Computed properties of Sc2Te5S (Cm)

This crystal was modelled from ScTe3 (Cmcm; itself a constructed crystal) by replacing 16.7% of the Te by S in an ordered pattern.

How was it computed?
VASP relaxed the cell in r2SCAN+D3(BJ), with PBE PAW potentials (S, Sc_sv, Te), a 450 eV cutoff, Gaussian smearing of 0.1 eV. A copy was also relaxed with rev-vdW-DF2 (VASP).

Computing times, on virtual CPUs of a shared Intel Xeon server
Method | k-points | One run
r2SCAN+D3(BJ) (VASP) | 5×5×3 | not given
r2SCAN+D3(BJ) (GPAW) | 5×5×3 | 9.4 min on 8 CPUs
rev-vdW-DF2 (VASP) | 5×5×3 | not given
OFR2 (VASP) | 5×5×3 | not given
One run is the wall time to compute the 16-atom cell from scratch, at fixed geometry with those k-points, plus any analysis of its bands, orbitals and charges, which differs between methods.

A machine-learned potential finds that this structure, once disturbed, distorts and gains at least 6 meV per atom. The formation energy's elemental references include the S8 molecule. The density of states is a broadened average over interpolated bands, and can be 20% or more from the value at the Fermi level itself.

Where are the atoms?
The crystal is monoclinic (Cm). Its primitive cell in fractional coordinates:
a, b, c = 5.923, 5.923, 12.407 Å; α, β, γ = 83.41°, 96.59°, 91.7°
Sc 0.0124 0.7376 0.3601
Sc 0.451 0.299 0.3351
Sc 0.4717 0.7172 0.6495
Sc 0.0328 0.2783 0.6495
S 0.0539 0.6961 0.5825
S 0.1765 0.5735 0.1748
Te 0.5113 0.2387 0.5814
Te 0.5112 0.7738 0.4159
Te 0.9762 0.2388 0.4159
Te 0.6474 0.1026 0.1338
Te 0.8336 0.4219 0.849
Te 0.3281 0.9164 0.849
Te 0.8313 0.9187 0.8359
Te 0.3296 0.4204 0.8553
Te 0.678 0.5951 0.1562
Te 0.1549 0.072 0.1562

What does the calculation predict?
Property | r2SCAN+D3(BJ) | rev-vdW-DF2
Formation energy (eV/atom) | −0.873 | −0.780
Volume per atom (Å³) | 26.84 | 26.94
Density of states within 0.4 eV of E_F (states/eV per atom) | 0.25 | 0.31

It has no band gap in r2SCAN+D3(BJ), and the states at the Fermi level are mainly Te p. With 7×7×4 k-points in place of 5×5×3, r2SCAN+D3(BJ) gives a density of states within 0.4 eV of E_F of 0.28 states/eV per atom.